Relaxed structures from a DFT study of Co at the (10-13)[1-210] symmetric tilt grain boundary in hcp Ru

They can include metastable forms and reference structures, such as a clean host or a free molecule. Learned potentials proposed many of the starting structures, and made any amorphous part.

A bicrystal and its third vector (CoRu131, net moment 1.8 μB), relaxed in r2SCAN:
132
Lattice="8.1123 0 0 4.0562 8.2173 -0.0025 -0.0001 -0.0083 26.9356" pbc="T T T"
Ru 2.028 3.551 -0.001
Ru 4.732 3.55 -0.001
Ru 7.436 3.551 -0.002
Ru 4.732 7.323 0
Ru 7.436 7.322 0.001
Ru 10.14 7.323 0
Ru 2.028 1.071 1.258
Ru 4.732 1.071 1.258
Ru 7.436 1.072 1.258
Ru 3.38 5.485 1.335
Ru 6.085 5.487 1.334
Ru 8.788 5.487 1.334
Ru 3.38 3.083 2.325
Ru 6.084 3.082 2.326
Ru 8.789 3.082 2.326
Ru 4.732 7.543 2.619
Ru 7.436 7.542 2.62
Ru 10.141 7.543 2.619
Ru 4.732 5.101 3.575
Ru 7.436 5.1 3.577
Ru 10.141 5.101 3.575
Ru 2.029 1.348 3.841
Ru 4.731 1.348 3.841
Ru 7.436 1.346 3.843
Ru 6.084 7.104 4.821
Ru 8.789 7.104 4.821
Ru 11.492 7.103 4.821
Ru 3.38 3.333 5.011
Ru 6.085 3.34 5.002
Ru 8.788 3.34 5.002
Ru 0.676 0.892 6.038
Ru 3.38 0.891 6.036
Ru 6.084 0.892 6.038
Ru 4.733 5.332 6.23
Ru 7.436 5.33 6.233
Ru 10.14 5.332 6.23
Ru 2.027 2.895 7.249
Ru 4.733 2.895 7.249
Ru 7.436 2.889 7.246
Ru 6.086 7.328 7.444
Ru 8.786 7.328 7.444
Ru 11.492 7.326 7.449
Ru 3.38 4.88 8.478
Ru 6.087 4.885 8.477
Ru 8.786 4.885 8.477
Ru 0.678 1.117 8.659
Ru 3.38 1.117 8.664
Ru 6.083 1.117 8.659
Ru 4.736 6.875 9.635
Ru 10.136 6.875 9.635
Ru 7.436 6.891 9.665
Ru 2.023 3.129 9.898
Ru 4.737 3.129 9.898
Ru 7.436 3.117 9.902
Ru 2.034 0.672 10.853
Ru 4.726 0.672 10.852
Ru 7.436 0.674 10.856
Ru 3.38 5.129 11.149
Ru 6.087 5.142 11.153
Ru 8.786 5.142 11.153
Ru 3.38 2.716 12.14
Ru 6.086 2.731 12.137
Ru 8.787 2.731 12.137
Ru 4.728 7.14 12.213
Co 7.436 7.126 12.202
Ru 10.144 7.14 12.212
Ru 2.031 0.882 13.461
Ru 4.729 0.883 13.461
Ru 7.436 0.893 13.467
Ru 4.73 4.661 13.466
Ru 7.436 4.667 13.476
Ru 10.142 4.661 13.466
Ru 4.727 7.134 14.721
Ru 7.436 7.132 14.678
Ru 10.146 7.134 14.721
Ru 3.38 2.712 14.795
Ru 6.08 2.714 14.789
Ru 8.792 2.714 14.789
Ru 3.38 5.118 15.787
Ru 6.083 5.122 15.782
Ru 8.789 5.122 15.782
Ru 2.029 0.659 16.072
Ru 4.731 0.659 16.072
Ru 7.436 0.665 16.082
Ru 2.028 3.103 17.036
Ru 4.732 3.103 17.036
Ru 7.436 3.105 17.033
Ru 4.732 6.86 17.301
Ru 7.436 6.86 17.276
Ru 10.141 6.86 17.301
Ru 0.678 1.1 18.276
Ru 3.38 1.102 18.274
Ru 6.082 1.1 18.276
Ru 3.38 4.867 18.463
Ru 6.086 4.867 18.458
Ru 8.786 4.867 18.458
Ru 6.087 7.31 19.487
Ru 8.785 7.31 19.487
Ru 11.492 7.31 19.49
Ru 2.028 2.874 19.688
Ru 4.732 2.874 19.688
Ru 7.436 2.874 19.688
Ru 4.733 5.315 20.707
Ru 7.436 5.314 20.705
Ru 10.14 5.315 20.707
Ru 0.676 0.877 20.902
Ru 3.38 0.878 20.901
Ru 6.084 0.877 20.902
Ru 3.38 3.323 21.933
Ru 6.085 3.322 21.933
Ru 8.788 3.322 21.933
Ru 6.084 7.087 22.114
Ru 8.788 7.087 22.114
Ru 11.492 7.087 22.116
Ru 2.028 1.328 23.094
Ru 4.732 1.328 23.094
Ru 7.436 1.329 23.094
Ru 4.733 5.083 23.359
Ru 7.436 5.083 23.359
Ru 10.14 5.083 23.359
Ru 4.732 7.526 24.316
Ru 7.436 7.525 24.315
Ru 10.14 7.526 24.316
Ru 3.38 3.065 24.61
Ru 6.084 3.066 24.611
Ru 8.788 3.066 24.611
Ru 3.38 5.469 25.603
Ru 6.084 5.47 25.603
Ru 8.789 5.47 25.603
Ru 2.029 1.055 25.678
Ru 4.731 1.055 25.678
Ru 7.436 1.055 25.678

A bicrystal and its third vector (CoRu87, net moment 1.7 μB), relaxed in r2SCAN:
88
Lattice="5.4082 0 -0.0001 1.352 8.2173 -0.0036 -0.0004 -0.0117 26.9187" pbc="T T T"
Ru 2.028 3.549 0.001
Ru 4.732 3.549 0.002
Ru 2.03 7.322 0.003
Ru 4.732 7.322 0.003
Ru 2.029 1.072 1.259
Ru 4.733 1.073 1.259
Ru 3.38 5.485 1.337
Ru 6.085 5.487 1.334
Ru 0.677 3.083 2.329
Ru 3.38 3.083 2.328
Ru 2.028 7.542 2.621
Ru 4.733 7.542 2.622
Ru 2.029 5.1 3.577
Ru 4.733 5.1 3.576
Ru 2.028 1.347 3.843
Ru 4.733 1.347 3.844
Ru 3.38 7.102 4.821
Ru 6.085 7.103 4.821
Ru 0.676 3.339 5.003
Ru 3.38 3.334 5.011
Ru 0.677 0.89 6.044
Ru 3.38 0.891 6.038
Ru 2.028 5.333 6.232
Ru 4.732 5.331 6.231
Ru 4.732 2.891 7.247
Ru 2.029 2.896 7.252
Ru 3.381 7.327 7.446
Ru 6.083 7.328 7.447
Ru 3.384 4.881 8.482
Ru 6.081 4.887 8.475
Ru 0.675 1.118 8.664
Ru 3.381 1.117 8.664
Ru 2.03 6.877 9.635
Ru 4.731 6.89 9.662
Ru 2.027 3.138 9.904
Ru 4.733 3.117 9.894
Ru 2.04 0.674 10.852
Ru 4.722 0.665 10.851
Ru 6.081 5.139 11.149
Ru 3.383 5.136 11.152
Ru 0.673 2.729 12.133
Ru 3.38 2.716 12.136
Ru 2.031 7.14 12.206
Co 4.731 7.122 12.197
Ru 2.029 0.882 13.454
Ru 4.727 0.881 13.454
Ru 2.025 4.66 13.453
Ru 4.735 4.664 13.471
Ru 2.026 7.128 14.709
Ru 4.731 7.123 14.671
Ru 0.675 2.7 14.774
Ru 3.379 2.708 14.783
Ru 3.378 5.113 15.773
Ru 6.084 5.114 15.774
Ru 2.031 0.654 16.063
Ru 4.727 0.656 16.062
Ru 2.027 3.098 17.022
Ru 4.73 3.098 17.024
Ru 2.028 6.855 17.289
Ru 4.731 6.856 17.267
Ru 0.674 1.094 18.26
Ru 3.379 1.096 18.262
Ru 3.382 4.861 18.448
Ru 6.081 4.86 18.446
Ru 3.382 7.302 19.475
Ru 6.08 7.302 19.475
Ru 2.027 2.868 19.674
Ru 4.732 2.868 19.675
Ru 2.027 5.309 20.693
Ru 4.731 5.309 20.694
Ru 0.675 0.87 20.887
Ru 3.38 0.871 20.887
Ru 0.675 3.314 21.919
Ru 3.379 3.315 21.92
Ru 3.38 7.08 22.103
Ru 6.084 7.079 22.102
Ru 2.027 1.32 23.079
Ru 4.732 1.321 23.08
Ru 2.027 5.075 23.345
Ru 4.732 5.075 23.346
Ru 2.027 7.518 24.302
Ru 4.732 7.518 24.302
Ru 0.676 3.06 24.596
Ru 3.38 3.06 24.596
Ru 3.38 5.462 25.59
Ru 6.084 5.463 25.591
Ru 2.028 1.049 25.665
Ru 4.732 1.049 25.666

A bicrystal and its third vector (Ru88), relaxed in r2SCAN:
88
Lattice="5.4082 0 0 1.352 8.2173 0 0 0 26.9559" pbc="T T T"
Ru 2.027 3.546 0
Ru 4.731 3.546 0
Ru 2.029 7.319 0
Ru 4.733 7.319 0
Ru 2.029 1.071 1.256
Ru 4.733 1.071 1.256
Ru 3.38 5.484 1.332
Ru 6.084 5.484 1.332
Ru 0.676 3.081 2.325
Ru 3.38 3.081 2.325
Ru 2.028 7.539 2.619
Ru 4.732 7.539 2.619
Ru 2.029 5.097 3.576
Ru 4.733 5.097 3.576
Ru 2.028 1.343 3.841
Ru 4.732 1.343 3.841
Ru 3.381 7.101 4.817
Ru 6.085 7.101 4.817
Ru 0.676 3.336 5.003
Ru 3.38 3.336 5.003
Ru 0.676 0.892 6.034
Ru 3.381 0.892 6.034
Ru 2.028 5.329 6.229
Ru 4.732 5.329 6.229
Ru 2.028 2.888 7.249
Ru 4.732 2.888 7.249
Ru 3.38 7.326 7.444
Ru 6.084 7.326 7.444
Ru 3.38 4.881 8.475
Ru 6.084 4.881 8.475
Ru 0.676 1.116 8.66
Ru 3.38 1.116 8.66
Ru 2.028 6.874 9.636
Ru 4.732 6.874 9.636
Ru 2.028 3.121 9.902
Ru 4.732 3.121 9.902
Ru 2.028 0.678 10.859
Ru 4.732 0.678 10.859
Ru 3.38 5.136 11.153
Ru 6.084 5.136 11.153
Ru 0.676 2.733 12.146
Ru 3.38 2.733 12.146
Ru 2.028 7.147 12.222
Ru 4.732 7.147 12.222
Ru 2.027 0.898 13.478
Ru 4.731 0.898 13.478
Ru 2.029 4.671 13.478
Ru 4.733 4.671 13.478
Ru 2.028 7.147 14.734
Ru 4.732 7.147 14.734
Ru 0.676 2.733 14.809
Ru 3.38 2.733 14.809
Ru 3.38 5.136 15.803
Ru 6.084 5.136 15.803
Ru 2.028 0.678 16.097
Ru 4.732 0.678 16.097
Ru 2.028 3.121 17.054
Ru 4.732 3.121 17.054
Ru 2.028 6.874 17.319
Ru 4.732 6.874 17.319
Ru 0.676 1.116 18.295
Ru 3.38 1.116 18.295
Ru 3.38 4.881 18.481
Ru 6.084 4.881 18.481
Ru 3.38 7.326 19.512
Ru 6.084 7.326 19.512
Ru 2.028 2.888 19.707
Ru 4.732 2.888 19.707
Ru 2.028 5.329 20.727
Ru 4.732 5.329 20.727
Ru 0.676 0.892 20.922
Ru 3.381 0.892 20.922
Ru 0.676 3.336 21.953
Ru 3.38 3.336 21.953
Ru 3.381 7.101 22.138
Ru 6.085 7.101 22.138
Ru 2.028 1.343 23.114
Ru 4.732 1.343 23.114
Ru 2.029 5.097 23.38
Ru 4.733 5.097 23.38
Ru 2.028 7.539 24.337
Ru 4.732 7.539 24.337
Ru 0.676 3.081 24.631
Ru 3.38 3.081 24.631
Ru 3.38 5.484 25.624
Ru 6.084 5.484 25.624
Ru 2.029 1.071 25.7
Ru 4.733 1.071 25.7

A bicrystal and its third vector (CoRu43, net moment 2 μB), relaxed in r2SCAN:
44
Lattice="2.7041 0 0 -1.3521 8.2173 -0.0096 0.0002 -0.0316 26.8782" pbc="T T T"
Ru 2.028 3.553 -0.002
Ru -0.676 7.327 0.003
Ru 2.029 1.077 1.259
Ru 0.677 5.49 1.336
Ru 0.677 3.088 2.33
Ru -0.676 7.547 2.622
Ru -0.676 5.106 3.575
Ru 2.029 1.353 3.842
Ru 0.676 7.108 4.822
Ru 0.676 3.34 5.009
Ru 0.677 0.893 6.045
Ru -0.676 5.337 6.231
Ru 2.028 2.9 7.249
Ru 0.677 7.332 7.446
Ru 0.676 4.889 8.477
Ru 0.676 1.118 8.661
Ru -0.676 6.894 9.662
Ru 2.028 3.138 9.896
Ru 2.028 0.665 10.833
Ru 0.677 5.137 11.145
Ru 0.676 2.707 12.119
Co -0.675 7.106 12.175
Ru 2.029 0.836 13.419
Ru -0.675 4.642 13.444
Ru -0.675 7.087 14.642
Ru 0.677 2.656 14.743
Ru 0.677 5.07 15.739
Ru 2.029 0.615 16.023
Ru 2.029 3.058 16.986
Ru -0.676 6.817 17.229
Ru 0.677 1.056 18.221
Ru 0.677 4.822 18.408
Ru 0.677 7.262 19.432
Ru 2.029 2.831 19.635
Ru -0.676 5.272 20.656
Ru 0.677 0.833 20.846
Ru 0.677 3.278 21.88
Ru 0.676 7.042 22.061
Ru 2.029 1.282 23.038
Ru -0.675 5.038 23.307
Ru -0.676 7.482 24.261
Ru 0.677 3.024 24.556
Ru 2.028 1.012 25.625
Ru 0.677 5.426 25.552

A bicrystal and its third vector (Ru44), relaxed in r2SCAN:
{"group": "Cmcm", "cell": {"a": 2.704, "b": 16.435, "c": 26.955}, "sites": [["Ru", "4c", 0, 0.3045, 0.25], ["Ru", "4c", 0, 0.4658, 0.75], ["Ru", "8f", 0, 0.047, 0.0644], ["Ru", "8f", 0, 0.0624, 0.1637], ["Ru", "8f", 0, 0.0838, 0.7006], ["Ru", "8f", 0, 0.1821, 0.5713], ["Ru", "8f", 0, 0.1957, 0.0262], ["Ru", "8f", 0, 0.2912, 0.1528], ["Ru", "8f", 0, 0.3152, 0.7034], ["Ru", "8f", 0, 0.3318, 0.6075], ["Ru", "8f", 0, 0.4257, 0.0189], ["Ru", "8f", 0, 0.4398, 0.1173]]}
